Relaxed structures: Ti2HgN2

In Ti2HgN2, every Ti atom was replaced by Mn, Zr, Sn or Hf. Each began in the structure of Ti2HgN2, and the atoms and the lattice relaxed within its symmetry.

Hf2HgN2 (P4mm), held on the lattice of Ti2HgN2, relaxed in PBE (VASP):
{"group": "P4mm", "cell": {"a": 3.906, "c": 5.646}, "sites": [["Hf", "2c", 0, 0.5, 0.8704], ["Hg", "1b", 0.5, 0.5, 0.31], ["N", "1a", 0, 0, 0.9877], ["N", "1b", 0.5, 0.5, 0.7234]]}
